Relaxed structures from a DFT study of these cases:
- HfI4 adsorbed on a full inhibitor layer of ethanol (bound by EtOH → C2H5O* + ½ H2; 5.7 per nm²) on bare Ru(0001)
- the reaction [C2H5O]* + HfI4 → I* + [C2H5O]HfI3 at a full inhibitor layer of ethanol (bound by EtOH → C2H5O* + ½ H2; 5.7 per nm²) on bare Ru(0001)
- the reaction HfI4 → HfI3* + I* at a full inhibitor layer of ethanol (bound by EtOH → C2H5O* + ½ H2; 5.7 per nm²) on bare Ru(0001)
- HfI4 adsorbed on a full inhibitor layer of ethanol (bound by EtOH → C2H5O* + ½ H2; 5.7 per nm²), less one molecule per cell, on bare Ru(0001)
- the reaction HfI4 → HfI3* + I* at a full inhibitor layer of ethanol (bound by EtOH → C2H5O* + ½ H2; 5.7 per nm²), less one molecule per cell, on bare Ru(0001)
- the reaction HfI4 → HfI4* (between the inhibitors) at a full inhibitor layer of ethanol (bound by EtOH → C2H5O* + ½ H2; 5.7 per nm²), less one molecule per cell, on bare Ru(0001)
- the reaction [C2H5O]* + HfI4 → I* + [C2H5O]HfI3 at a full inhibitor layer of ethanol (bound by EtOH → C2H5O* + ½ H2; 5.7 per nm²), less one molecule per cell, on bare Ru(0001)

They can include metastable forms and reference structures, such as a clean host or a free molecule. Learned potentials proposed many of the starting structures, and made any amorphous part.

A slab (C16H40O8Ru100), relaxed in r2SCAN+rVV10 with the first 50 atoms held:
164
Lattice="13.485 0 0 -6.7425 11.6784 0 0 0 25" pbc="T T F"
Ru 0 1.557 6
Ru 2.697 1.557 6
Ru 5.394 1.557 6
Ru 8.091 1.557 6
Ru 10.788 1.557 6
Ru -1.349 3.893 6
Ru 1.348 3.893 6
Ru 4.045 3.893 6
Ru 6.742 3.893 6
Ru 9.439 3.893 6
Ru -2.697 6.229 6
Ru 0 6.229 6
Ru 2.697 6.229 6
Ru 5.394 6.229 6
Ru 8.091 6.229 6
Ru -4.046 8.564 6
Ru -1.349 8.564 6
Ru 1.348 8.564 6
Ru 4.045 8.564 6
Ru 6.742 8.564 6
Ru -5.394 10.9 6
Ru -2.697 10.9 6
Ru 0 10.9 6
Ru 2.697 10.9 6
Ru 5.394 10.9 6
Ru 1.348 0.779 8.126
Ru 4.045 0.779 8.126
Ru 6.742 0.779 8.126
Ru 9.439 0.779 8.126
Ru 12.136 0.779 8.126
Ru 0 3.114 8.126
Ru 2.697 3.114 8.126
Ru 5.394 3.114 8.126
Ru 8.091 3.114 8.126
Ru 10.788 3.114 8.126
Ru -1.349 5.45 8.126
Ru 1.348 5.45 8.126
Ru 4.045 5.45 8.126
Ru 6.742 5.45 8.126
Ru 9.439 5.45 8.126
Ru -2.697 7.786 8.126
Ru 0 7.786 8.126
Ru 2.697 7.786 8.126
Ru 5.394 7.786 8.126
Ru 8.091 7.786 8.126
Ru -4.046 10.121 8.126
Ru -1.349 10.121 8.126
Ru 1.348 10.121 8.126
Ru 4.045 10.121 8.126
Ru 6.742 10.121 8.126
Ru 0.017 1.556 10.234
Ru 10.777 1.562 10.248
Ru -1.356 3.905 10.248
Ru 4.049 3.898 10.245
Ru -0.001 6.224 10.225
Ru 8.097 6.237 10.245
Ru -4.06 8.554 10.241
Ru -1.331 8.564 10.249
Ru 4.048 8.566 10.217
Ru -0.006 10.902 10.249
Ru 2.714 10.9 10.247
Ru 2.683 1.556 10.252
Ru 5.407 1.553 10.257
Ru 8.085 1.572 10.263
Ru 1.354 3.899 10.28
Ru 6.734 3.889 10.251
Ru 9.439 3.892 10.261
Ru -2.702 6.213 10.279
Ru 2.694 6.222 10.265
Ru 5.392 6.234 10.269
Ru 1.34 8.559 10.278
Ru 6.742 8.559 10.268
Ru -5.39 10.904 10.256
Ru -2.689 10.91 10.253
Ru 5.388 10.891 10.267
Ru 1.316 0.725 12.334
Ru 9.391 0.748 12.305
Ru 4.048 0.822 12.306
Ru 6.772 0.759 12.325
Ru 12.094 0.811 12.271
Ru -0.025 3.079 12.293
Ru 2.718 3.1 12.31
Ru 5.346 3.102 12.314
Ru 10.829 3.098 12.315
Ru 8.074 3.159 12.319
Ru 4.036 5.444 12.296
Ru 6.77 5.44 12.308
Ru 9.417 5.443 12.323
Ru -1.335 5.462 12.313
Ru 1.348 5.457 12.327
Ru 0.019 7.749 12.32
Ru -2.716 7.817 12.289
Ru 2.738 7.798 12.308
Ru 5.396 7.795 12.327
Ru 8.061 7.793 12.301
Ru -4.004 10.087 12.283
Ru -1.38 10.083 12.312
Ru 4.053 10.09 12.311
Ru 1.334 10.151 12.295
Ru 6.808 10.166 12.335
O -0.031 6.168 13.846
O 4.04 8.576 13.844
O -1.32 2.331 13.856
O 4.046 2.371 13.879
O 8.049 4.713 13.89
O -2.636 9.288 13.88
O 1.419 11.651 13.883
O -6.19 11.407 14.061
H -4.273 11.135 14.79
H 7.06 6.908 15.093
C -5.315 10.96 15.092
H 2.662 4.248 15.218
H 4.38 4.669 15.206
H -5.432 9.876 15.219
H -0.756 10.536 15.221
C 8.439 0.046 15.28
H 7.964 2.133 15.315
C -1.318 2.301 15.278
C 3.984 2.554 15.287
C 7.87 4.925 15.285
C -0.046 6.038 15.264
H 8.822 6.851 15.277
C 4.017 8.612 15.267
C -2.397 9.177 15.276
H 9.526 0.119 15.409
H -1.786 8.282 15.443
H 5.039 10.496 15.374
H 10.08 2.725 15.451
H -2.379 4.161 15.459
H 0.163 4.989 15.506
H 1.971 6.705 15.493
H 6.094 9.09 15.493
H 12.084 1.256 15.596
H -0.35 2.677 15.626
C 3.639 3.985 15.636
H 6.917 4.465 15.576
H -1.059 6.272 15.614
C 7.88 6.402 15.612
H 4.12 7.581 15.629
H 0.766 7.994 15.601
H 3.034 8.988 15.572
H 3.225 1.867 15.681
H 4.955 2.274 15.71
H 1.366 10.788 15.747
H -2.285 11.301 15.659
H 6.649 1.08 15.842
C 11.027 3.13 15.815
H 8.677 4.408 15.815
H -3.359 9.029 15.781
C 5.123 9.489 15.792
C -1.679 10.402 15.791
C 7.728 1.232 15.886
C 0.981 6.957 15.876
H 1.236 1.08 16.262
C 1.145 0 16.395
H 3.617 4.122 16.721
H 7.775 6.56 16.689
H -6.604 11.461 16.755
H 8.025 1.38 16.928
H 11.02 3.125 16.909
H 5.081 9.544 16.883
H -1.433 10.293 16.852
H 0.986 6.867 16.966
H -4.881 11.362 17.159

A slab (C16H40HfI4O8Ru100), relaxed in r2SCAN+rVV10 with the first 50 atoms held:
169
Lattice="13.485 0 0 -6.7425 11.6784 0 0 0 30" pbc="T T F"
Ru 0 1.557 6
Ru 2.697 1.557 6
Ru 5.394 1.557 6
Ru 8.091 1.557 6
Ru 10.788 1.557 6
Ru -1.349 3.893 6
Ru 1.348 3.893 6
Ru 4.045 3.893 6
Ru 6.742 3.893 6
Ru 9.439 3.893 6
Ru -2.697 6.229 6
Ru 0 6.229 6
Ru 2.697 6.229 6
Ru 5.394 6.229 6
Ru 8.091 6.229 6
Ru -4.046 8.564 6
Ru -1.349 8.564 6
Ru 1.348 8.564 6
Ru 4.045 8.564 6
Ru 6.742 8.564 6
Ru -5.394 10.9 6
Ru -2.697 10.9 6
Ru 0 10.9 6
Ru 2.697 10.9 6
Ru 5.394 10.9 6
Ru 1.348 0.779 8.126
Ru 4.045 0.779 8.126
Ru 6.742 0.779 8.126
Ru 9.439 0.779 8.126
Ru 12.136 0.779 8.126
Ru 0 3.114 8.126
Ru 2.697 3.114 8.126
Ru 5.394 3.114 8.126
Ru 8.091 3.114 8.126
Ru 10.788 3.114 8.126
Ru -1.349 5.45 8.126
Ru 1.348 5.45 8.126
Ru 4.045 5.45 8.126
Ru 6.742 5.45 8.126
Ru 9.439 5.45 8.126
Ru -2.697 7.786 8.126
Ru 0 7.786 8.126
Ru 2.697 7.786 8.126
Ru 5.394 7.786 8.126
Ru 8.091 7.786 8.126
Ru -4.046 10.121 8.126
Ru -1.349 10.121 8.126
Ru 1.348 10.121 8.126
Ru 4.045 10.121 8.126
Ru 6.742 10.121 8.126
Ru 0.014 1.563 10.244
Ru 8.079 1.567 10.249
Ru -1.328 3.884 10.233
Ru 4.049 3.901 10.242
Ru -2.695 6.235 10.203
Ru 0.011 6.231 10.224
Ru 4.059 8.573 10.234
Ru -2.7 10.89 10.249
Ru -0.001 10.898 10.23
Ru 2.698 10.896 10.248
Ru 2.695 1.558 10.252
Ru 5.404 1.557 10.266
Ru 10.797 1.553 10.255
Ru 1.351 3.889 10.285
Ru 6.748 3.898 10.279
Ru 9.423 3.903 10.264
Ru 2.692 6.223 10.261
Ru 5.399 6.245 10.254
Ru 8.081 6.222 10.292
Ru 6.744 8.546 10.281
Ru -4.065 8.559 10.276
Ru -1.333 8.58 10.269
Ru 1.347 8.566 10.253
Ru -5.384 10.901 10.252
Ru 5.386 10.907 10.258
Ru -1.364 5.437 12.227
Ru 6.784 0.74 12.323
Ru 1.332 0.782 12.325
Ru 4.046 0.803 12.321
Ru 9.467 0.768 12.275
Ru 12.137 0.764 12.29
Ru -0.025 3.119 12.343
Ru 2.728 3.135 12.304
Ru 5.351 3.084 12.286
Ru 10.788 3.113 12.261
Ru 1.332 5.51 12.321
Ru 4.015 5.464 12.278
Ru 0.041 7.743 12.314
Ru -2.694 7.752 12.28
Ru 2.727 7.817 12.265
Ru 5.349 7.838 12.321
Ru -4.018 10.122 12.308
Ru -1.372 10.14 12.319
Ru 4.037 10.1 12.298
Ru 6.758 10.128 12.272
Ru 1.286 10.158 12.294
Ru 8.077 3.116 12.365
Ru 6.635 5.402 12.377
Ru 9.454 5.447 12.357
Ru 8.072 7.794 12.385
O 4.149 2.351 13.869
O -2.669 10.586 13.925
O 0.66 6.585 14.018
O 4.14 8.87 13.995
O 0.416 11.049 13.997
O -0.507 3.195 14.248
O 1.259 0.682 14.332
H 6.699 10.759 14.326
H 12.668 0.713 14.378
I 9.534 2.357 14.588
H 4.189 4.939 14.646
O 6.218 5.181 14.569
I -2.47 6.185 14.578
Hf 8.172 5.205 14.692
C 0.087 0.129 14.75
H 4.779 6.616 14.817
H 2.031 7.905 14.838
C 4.966 5.578 15.115
C 1.463 7.009 15.114
I 7.835 8.037 15.105
H -2.816 8.905 15.09
H 4.196 10.588 15.13
H 2.159 11.2 15.092
C 4.631 2.153 15.206
H 0.817 4.477 15.169
C 4.476 9.533 15.224
C -2.47 9.936 15.186
C 1.106 10.937 15.239
H 5.022 1.134 15.254
C 0.321 3.511 15.338
H 2.193 6.219 15.336
H 5.559 9.488 15.335
H 1.101 2.751 15.419
H 5.471 2.839 15.366
H -1.392 9.909 15.372
H 1.071 9.878 15.519
H 2.723 1.668 16.035
H -4.214 10.889 15.961
H 7.222 1.156 16.066
H 3.142 3.386 16.149
H -0.164 8.027 16.098
C 3.536 2.37 16.215
C -0.02 0.041 16.272
C 7.254 0.102 16.345
C 0.591 7.27 16.324
C -3.217 10.62 16.305
H 4.035 7.869 16.534
C 3.841 8.937 16.459
H 2.766 9.102 16.493
C -0.503 3.561 16.614
H -1.233 4.372 16.593
C 4.936 5.438 16.62
H 0.077 6.357 16.631
H -2.72 11.527 16.644
H -0.497 11.457 16.606
H 5.682 11.652 16.593
H 0.418 0.939 16.707
H -6.225 10.851 16.654
H -1.057 2.631 16.754
H 5.225 4.436 16.933
H 3.925 5.635 16.985
H 5.622 6.148 17.085
H 7.879 0.012 17.238
H 3.926 2.219 17.226
H 1.193 7.62 17.166
H -3.307 9.939 17.155
H 4.282 9.416 17.338
I 8.52 4.645 17.442
H 0.147 3.708 17.482

A slab (C16H40HfI4O8Ru100), relaxed in r2SCAN+rVV10 with the first 50 atoms held:
169
Lattice="13.485 0 0 -6.7425 11.6784 0 0 0 30" pbc="T T F"
Ru 0 1.557 6
Ru 2.697 1.557 6
Ru 5.394 1.557 6
Ru 8.091 1.557 6
Ru 10.788 1.557 6
Ru -1.349 3.893 6
Ru 1.348 3.893 6
Ru 4.045 3.893 6
Ru 6.742 3.893 6
Ru 9.439 3.893 6
Ru -2.697 6.229 6
Ru 0 6.229 6
Ru 2.697 6.229 6
Ru 5.394 6.229 6
Ru 8.091 6.229 6
Ru -4.046 8.564 6
Ru -1.349 8.564 6
Ru 1.348 8.564 6
Ru 4.045 8.564 6
Ru 6.742 8.564 6
Ru -5.394 10.9 6
Ru -2.697 10.9 6
Ru 0 10.9 6
Ru 2.697 10.9 6
Ru 5.394 10.9 6
Ru 1.348 0.779 8.126
Ru 4.045 0.779 8.126
Ru 6.742 0.779 8.126
Ru 9.439 0.779 8.126
Ru 12.136 0.779 8.126
Ru 0 3.114 8.126
Ru 2.697 3.114 8.126
Ru 5.394 3.114 8.126
Ru 8.091 3.114 8.126
Ru 10.788 3.114 8.126
Ru -1.349 5.45 8.126
Ru 1.348 5.45 8.126
Ru 4.045 5.45 8.126
Ru 6.742 5.45 8.126
Ru 9.439 5.45 8.126
Ru -2.697 7.786 8.126
Ru 0 7.786 8.126
Ru 2.697 7.786 8.126
Ru 5.394 7.786 8.126
Ru 8.091 7.786 8.126
Ru -4.046 10.121 8.126
Ru -1.349 10.121 8.126
Ru 1.348 10.121 8.126
Ru 4.045 10.121 8.126
Ru 6.742 10.121 8.126
Ru 8.075 1.573 10.242
Ru 10.794 1.556 10.232
Ru -1.329 3.883 10.233
Ru 4.049 3.901 10.241
Ru 9.416 3.905 10.238
Ru -2.696 6.236 10.208
Ru 0.01 6.231 10.223
Ru 1.347 8.565 10.248
Ru 4.06 8.574 10.235
Ru -2.697 10.896 10.249
Ru 0.001 10.897 10.224
Ru 2.697 10.892 10.244
Ru 0.018 1.557 10.27
Ru 2.689 1.553 10.266
Ru 5.399 1.556 10.266
Ru 1.352 3.889 10.286
Ru 6.76 3.897 10.27
Ru 2.694 6.226 10.259
Ru 5.398 6.244 10.251
Ru 8.087 6.227 10.293
Ru 6.746 8.546 10.275
Ru -4.057 8.555 10.281
Ru -1.335 8.575 10.262
Ru -5.383 10.903 10.268
Ru 5.397 10.912 10.259
Ru 10.767 3.108 12.25
Ru -1.361 5.428 12.227
Ru 4.055 0.809 12.336
Ru 6.804 0.758 12.333
Ru 9.447 0.787 12.264
Ru 12.109 0.79 12.306
Ru 2.732 3.142 12.304
Ru 5.377 3.079 12.292
Ru 8.055 3.13 12.32
Ru 1.338 5.521 12.318
Ru 4.01 5.462 12.273
Ru -2.685 7.745 12.288
Ru 0.038 7.749 12.306
Ru 2.728 7.817 12.261
Ru 5.347 7.844 12.32
Ru -3.999 10.123 12.314
Ru -1.364 10.133 12.295
Ru 4.051 10.09 12.292
Ru 6.757 10.129 12.275
Ru 1.292 10.161 12.288
Ru 1.346 0.75 12.387
Ru 0.01 3.136 12.35
Ru 6.63 5.401 12.38
Ru 9.463 5.407 12.374
Ru 8.08 7.81 12.388
O 4.193 2.365 13.884
O -2.571 10.578 13.931
O 0.686 6.635 14.016
O 4.204 8.905 14.018
O 0.49 11.081 13.99
O -0.183 3.377 14.288
O 1.527 0.566 14.363
I 10.601 1.693 14.514
O 6.189 5.369 14.551
Hf 8.139 5.531 14.635
I -2.422 6.148 14.601
H 4.206 4.888 14.722
H 6.51 11.212 14.651
H 4.599 6.627 14.814
H 1.988 8.053 14.789
H -0.27 1.247 15.036
H 1.404 4.47 15.021
H 2.277 11.038 15.013
C 0.357 0.355 15.108
C 4.92 5.627 15.133
C 1.474 7.132 15.093
I 7.97 8.321 15.077
H -2.598 8.905 15.117
H 5.229 1.171 15.171
C 4.804 2.176 15.173
H 1.539 2.715 15.171
C 0.835 3.55 15.235
C -2.24 9.935 15.169
H -1.149 9.907 15.24
H 4.335 10.609 15.175
C 1.204 11.008 15.221
H 5.636 2.885 15.264
H 2.249 6.392 15.333
C 4.552 9.54 15.259
H 5.629 9.444 15.397
H 7.646 1.402 15.699
H 0.982 10.025 15.655
H -0.19 8.095 16.069
H -3.848 10.98 16.085
C 7.573 0.427 16.185
H 3.006 1.63 16.196
C 3.816 2.348 16.296
H 3.394 3.354 16.303
C 0.601 7.38 16.306
C -2.855 10.636 16.355
H 3.966 7.895 16.544
C 3.847 8.975 16.471
H 2.786 9.21 16.474
C 0.57 0.048 16.582
H 6.562 0.3 16.572
C 0.214 3.626 16.62
C 4.986 5.531 16.641
H 0.137 6.452 16.638
H -0.521 4.431 16.667
H -2.274 11.497 16.679
H -5.729 10.747 16.76
H -0.303 2.696 16.863
H 8.264 0.425 17.033
I 8.59 4.146 17.009
H 5.367 4.561 16.956
H 5.644 6.304 17.044
H 13.079 0.068 17.077
H 1.196 0.805 17.058
H 3.988 5.667 17.066
H 1.194 7.778 17.133
H -2.937 9.943 17.197
H 4.323 2.186 17.252
H 0.979 3.804 17.382
H 4.292 9.42 17.366

A slab (C16H40HfI4O8Ru100), relaxed in r2SCAN+rVV10 with the first 50 atoms held:
169
Lattice="13.485 0 0 -6.7425 11.6784 0 0 0 30" pbc="T T F"
Ru 0 1.557 6
Ru 2.697 1.557 6
Ru 5.394 1.557 6
Ru 8.091 1.557 6
Ru 10.788 1.557 6
Ru -1.349 3.893 6
Ru 1.348 3.893 6
Ru 4.045 3.893 6
Ru 6.742 3.893 6
Ru 9.439 3.893 6
Ru -2.697 6.229 6
Ru 0 6.229 6
Ru 2.697 6.229 6
Ru 5.394 6.229 6
Ru 8.091 6.229 6
Ru -4.046 8.564 6
Ru -1.349 8.564 6
Ru 1.348 8.564 6
Ru 4.045 8.564 6
Ru 6.742 8.564 6
Ru -5.394 10.9 6
Ru -2.697 10.9 6
Ru 0 10.9 6
Ru 2.697 10.9 6
Ru 5.394 10.9 6
Ru 1.348 0.779 8.126
Ru 4.045 0.779 8.126
Ru 6.742 0.779 8.126
Ru 9.439 0.779 8.126
Ru 12.136 0.779 8.126
Ru 0 3.114 8.126
Ru 2.697 3.114 8.126
Ru 5.394 3.114 8.126
Ru 8.091 3.114 8.126
Ru 10.788 3.114 8.126
Ru -1.349 5.45 8.126
Ru 1.348 5.45 8.126
Ru 4.045 5.45 8.126
Ru 6.742 5.45 8.126
Ru 9.439 5.45 8.126
Ru -2.697 7.786 8.126
Ru 0 7.786 8.126
Ru 2.697 7.786 8.126
Ru 5.394 7.786 8.126
Ru 8.091 7.786 8.126
Ru -4.046 10.121 8.126
Ru -1.349 10.121 8.126
Ru 1.348 10.121 8.126
Ru 4.045 10.121 8.126
Ru 6.742 10.121 8.126
Ru 0.018 1.549 10.236
Ru 2.686 1.553 10.238
Ru -1.36 3.906 10.244
Ru 6.74 3.884 10.235
Ru 0 6.23 10.218
Ru -0.01 10.891 10.239
Ru 2.711 10.895 10.235
Ru 5.389 1.566 10.277
Ru 8.089 1.574 10.256
Ru 10.781 1.554 10.25
Ru 1.354 3.904 10.28
Ru 4.059 3.892 10.258
Ru 9.435 3.874 10.268
Ru -2.693 6.221 10.251
Ru 2.695 6.222 10.255
Ru 5.395 6.231 10.261
Ru 8.081 6.235 10.255
Ru -4.051 8.569 10.259
Ru -1.332 8.573 10.263
Ru 1.347 8.555 10.268
Ru 4.048 8.572 10.252
Ru 6.736 8.566 10.263
Ru -5.387 10.907 10.253
Ru -2.691 10.899 10.258
Ru 5.39 10.895 10.266
Ru 1.338 0.736 12.347
Ru 6.775 0.707 12.312
Ru 4.041 0.795 12.309
Ru 9.399 0.767 12.298
Ru 12.122 0.824 12.278
Ru -0.032 3.089 12.279
Ru 2.732 3.107 12.299
Ru 8.081 3.128 12.322
Ru 10.815 3.09 12.309
Ru 6.727 5.439 12.295
Ru 9.474 5.442 12.288
Ru -1.313 5.473 12.297
Ru 1.363 5.458 12.332
Ru 3.995 5.487 12.29
Ru -2.706 7.816 12.305
Ru 0.001 7.782 12.331
Ru 2.73 7.784 12.298
Ru 5.393 7.757 12.297
Ru 8.084 7.775 12.316
Ru -4.01 10.134 12.285
Ru -1.362 10.112 12.301
Ru 4.063 10.101 12.35
Ru 6.76 10.11 12.297
Ru 1.337 10.153 12.286
Ru 5.383 3.122 12.443
O -1.34 2.354 13.845
O 6.821 3.983 13.845
O -0.011 6.175 13.832
O 3.925 2.285 13.88
O 1.346 11.607 13.864
O 1.319 0.505 14.33
H 7.192 10.274 14.336
H 3.2 8.089 14.39
H 4.996 8.098 14.442
O 4.091 9.967 14.359
I 9.435 6.967 14.565
H 6.09 11.638 14.674
C 4.085 8.674 14.807
C -6.361 11.303 14.844
H 1.652 2.936 15.166
C 1.247 11.244 15.243
H 9.935 2.067 15.283
C 3.67 2.254 15.292
C 12.041 2.406 15.267
C 6.844 4.151 15.267
H 4.892 5.052 15.311
C -0.04 6.032 15.254
H 6.228 6.213 15.316
H 0.64 10.332 15.29
H -1.859 10.97 15.259
H 10.897 0.583 15.41
H 2.833 4.243 15.367
H 3.363 1.236 15.541
H 7.877 4.387 15.549
H 0.064 4.965 15.48
H -1.324 8.582 15.499
H -3.33 10.049 15.514
H 6.397 0.948 15.608
H -1.528 3.459 15.552
H -1.029 6.359 15.598
H 2.039 6.446 15.577
H 1.005 7.878 15.596
H 2.255 11 15.587
C 10.833 1.628 15.727
H -0.513 2.005 15.682
C 2.578 3.225 15.669
H 6.577 3.194 15.718
C 5.897 5.244 15.698
H 4.607 2.485 15.81
C 1.067 6.828 15.894
C 7.36 0.673 16.048
C -2.403 10.369 15.994
H 8 1.554 16.067
C 4.038 8.57 16.322
C -6.142 11.067 16.327
C -1.572 9.176 16.386
H -5.183 10.586 16.519
H 4.067 7.526 16.639
H 3.123 9.027 16.705
H 6.552 10.437 16.735
H 10.744 1.663 16.816
H 2.416 3.206 16.751
H 5.855 5.293 16.789
H 4.894 9.089 16.756
H 0.585 0.348 16.851
H -0.641 9.475 16.878
H -2.639 10.991 16.861
H 1.001 6.762 16.983
H 7.192 0.348 17.079
O -2.27 8.34 17.295
I -2.627 4.712 18.165
I 7.651 7.758 18.425
Hf -3.176 7.327 18.551
I -2.225 8.109 20.94

A slab (C14H35IO7Ru100), relaxed in r2SCAN+rVV10 with the first 50 atoms held:
157
Lattice="13.485 0 0 -6.7425 11.6784 0 0 0 30" pbc="T T F"
Ru 0 1.557 6
Ru 2.697 1.557 6
Ru 5.394 1.557 6
Ru 8.091 1.557 6
Ru 10.788 1.557 6
Ru -1.349 3.893 6
Ru 1.348 3.893 6
Ru 4.045 3.893 6
Ru 6.742 3.893 6
Ru 9.439 3.893 6
Ru -2.697 6.229 6
Ru 0 6.229 6
Ru 2.697 6.229 6
Ru 5.394 6.229 6
Ru 8.091 6.229 6
Ru -4.046 8.564 6
Ru -1.349 8.564 6
Ru 1.348 8.564 6
Ru 4.045 8.564 6
Ru 6.742 8.564 6
Ru -5.394 10.9 6
Ru -2.697 10.9 6
Ru 0 10.9 6
Ru 2.697 10.9 6
Ru 5.394 10.9 6
Ru 1.348 0.779 8.126
Ru 4.045 0.779 8.126
Ru 6.742 0.779 8.126
Ru 9.439 0.779 8.126
Ru 12.136 0.779 8.126
Ru 0 3.114 8.126
Ru 2.697 3.114 8.126
Ru 5.394 3.114 8.126
Ru 8.091 3.114 8.126
Ru 10.788 3.114 8.126
Ru -1.349 5.45 8.126
Ru 1.348 5.45 8.126
Ru 4.045 5.45 8.126
Ru 6.742 5.45 8.126
Ru 9.439 5.45 8.126
Ru -2.697 7.786 8.126
Ru 0 7.786 8.126
Ru 2.697 7.786 8.126
Ru 5.394 7.786 8.126
Ru 8.091 7.786 8.126
Ru -4.046 10.121 8.126
Ru -1.349 10.121 8.126
Ru 1.348 10.121 8.126
Ru 4.045 10.121 8.126
Ru 6.742 10.121 8.126
Ru 0.017 1.548 10.24
Ru 2.685 1.553 10.242
Ru -1.359 3.904 10.247
Ru 6.74 3.884 10.237
Ru -0.001 6.23 10.219
Ru -5.384 10.909 10.248
Ru -0.01 10.892 10.237
Ru 2.71 10.894 10.236
Ru 5.387 1.567 10.276
Ru 8.088 1.575 10.258
Ru 10.78 1.553 10.254
Ru 1.353 3.902 10.283
Ru 4.059 3.891 10.257
Ru 9.435 3.876 10.272
Ru -2.692 6.221 10.253
Ru 2.695 6.221 10.254
Ru 5.394 6.232 10.262
Ru 8.082 6.235 10.258
Ru -4.051 8.569 10.256
Ru -1.331 8.573 10.259
Ru 1.349 8.556 10.262
Ru 4.048 8.572 10.252
Ru 6.736 8.564 10.259
Ru -2.691 10.899 10.257
Ru 5.387 10.895 10.264
Ru 1.331 0.733 12.349
Ru 6.773 0.704 12.311
Ru 4.041 0.791 12.312
Ru 9.397 0.766 12.3
Ru 12.121 0.824 12.281
Ru -0.033 3.088 12.285
Ru 2.733 3.112 12.302
Ru 8.083 3.129 12.323
Ru 10.815 3.091 12.313
Ru 6.727 5.441 12.296
Ru 9.474 5.446 12.295
Ru -1.313 5.474 12.298
Ru 1.362 5.461 12.332
Ru 3.995 5.492 12.29
Ru -2.704 7.82 12.303
Ru 0.004 7.783 12.324
Ru 2.73 7.781 12.292
Ru 5.392 7.758 12.298
Ru 8.084 7.772 12.314
Ru -4.001 10.14 12.281
Ru -1.366 10.114 12.298
Ru 1.337 10.15 12.283
Ru 6.764 10.116 12.289
Ru 5.384 3.121 12.436
Ru 4.063 10.102 12.351
O 6.818 3.983 13.846
O -0.013 6.198 13.83
O -1.339 2.334 13.856
O 3.932 2.28 13.877
O 1.312 11.581 13.868
H 7.242 10.214 14.179
O 1.27 0.506 14.334
O 4.109 10.02 14.354
H 3.298 8.121 14.51
H 5.08 8.189 14.478
I -4.03 7.016 14.572
C 4.168 8.744 14.86
C -6.182 11.135 14.88
H 6.253 11.389 15.084
H 1.654 2.833 15.194
H 0.505 10.302 15.247
C 1.143 11.194 15.234
H 9.919 2.062 15.266
C 3.702 2.232 15.292
C 12.037 2.348 15.277
C 6.858 4.158 15.264
C -0.041 6.116 15.256
H 6.231 6.216 15.285
H 10.845 0.554 15.373
H 2.788 4.184 15.387
H 4.901 5.052 15.353
H 3.456 1.197 15.546
H 7.895 4.396 15.53
H 0.038 5.057 15.524
H 2.051 6.512 15.532
H 1.028 7.957 15.543
H 6.287 0.888 15.579
H -1.498 3.396 15.594
H -1.016 6.493 15.585
H 2.133 10.923 15.613
C 10.803 1.594 15.71
H -0.532 1.903 15.681
C 2.574 3.155 15.687
H 6.596 3.204 15.725
C 5.918 5.256 15.702
H 4.634 2.51 15.795
C 1.089 6.913 15.859
H -4.47 10.275 15.861
C 7.25 0.627 16.026
H 7.89 1.51 16.033
C -5.484 10.594 16.116
C 4.203 8.731 16.379
H 7.459 9.742 16.533
H 5.056 9.311 16.737
H 10.705 1.611 16.799
H 2.428 3.125 16.771
H 5.908 5.327 16.793
H 4.286 7.709 16.754
H 3.29 9.177 16.78
H 1.042 6.869 16.95
H -5.423 11.38 16.873
H 7.081 0.312 17.059

A molecule (C2H5HfI3O), relaxed in r2SCAN+rVV10:
12
C2H5HfI3O
C -0.173 1.869 -0.154
C 0.935 0.843 -0.108
O 0.399 -0.461 0.025
H -0.832 1.686 -1.003
H 0.252 2.869 -0.254
H -0.767 1.835 0.759
H 1.534 0.862 -1.022
H 1.602 1.014 0.741
Hf -0.453 -2.094 0.197
I -3.08 -1.598 0.495
I 0.026 -3.504 -2.045
I 0.556 -3.321 2.369
